Relaxed crystal structures

Sr3In2O6 (R-3c), relaxed in r2SCAN:
{"group": "R-3c", "cell": {"a": 9.883, "c": 11.556}, "sites": [["Sr", "18e", 0.3633, 0, 0.25], ["In", "6a", 0, 0, 0.25], ["In", "6b", 0, 0, 0], ["O", "36f", 0.1779, 0.0206, 0.1189]]}

Zn3In2O6 (P21/m), relaxed in r2SCAN:
{"group": "P2_1/m", "cell": {"a": 5.84, "b": 6.752, "c": 14.113, "beta": 97.89}, "sites": [["Zn", "2e", 0.231, 0.25, 0.2131], ["Zn", "2e", 0.3548, 0.25, 0.5907], ["Zn", "4f", 0.1344, 0.0008, 0.4098], ["Zn", "4f", 0.2599, 0.5035, 0.7862], ["In", "2a", 0, 0, 0], ["In", "2e", 0.4984, 0.25, 0.9985], ["In", "2e", 0.6308, 0.25, 0.4017], ["In", "2e", 0.7533, 0.25, 0.7665], ["O", "2e", 0.1879, 0.25, 0.0725], ["O", "2e", 0.3003, 0.25, 0.4283], ["O", "2e", 0.3917, 0.25, 0.7465], ["O", "2e", 0.5768, 0.25, 0.249], ["O", "2e", 0.6957, 0.25, 0.5988], ["O", "2e", 0.806, 0.25, 0.9201], ["O", "4f", 0.0762, 0.0139, 0.2552], ["O", "4f", 0.1881, 0.0031, 0.5723], ["O", "4f", 0.308, 0.5031, 0.9268]]}

Fe3(BO3)2 (Pnnm), relaxed in r2SCAN:
{"group": "Pnnm", "cell": {"a": 4.584, "b": 5.511, "c": 8.502}, "sites": [["Fe", "2a", 0, 0, 0], ["Fe", "4f", 0.5, 0, 0.3119], ["B", "4g", 0.5393, 0.2563, 0], ["O", "4g", 0.2462, 0.308, 0], ["O", "8h", 0.6928, 0.2165, 0.1382]]}

Ba3In2O6 (R-3c), relaxed in r2SCAN:
{"group": "R-3c", "cell": {"a": 10.404, "c": 11.757}, "sites": [["Ba", "18e", 0.3625, 0, 0.25], ["In", "6a", 0, 0, 0.25], ["In", "6b", 0, 0, 0], ["O", "36f", 0.0207, 0.1697, 0.38]]}
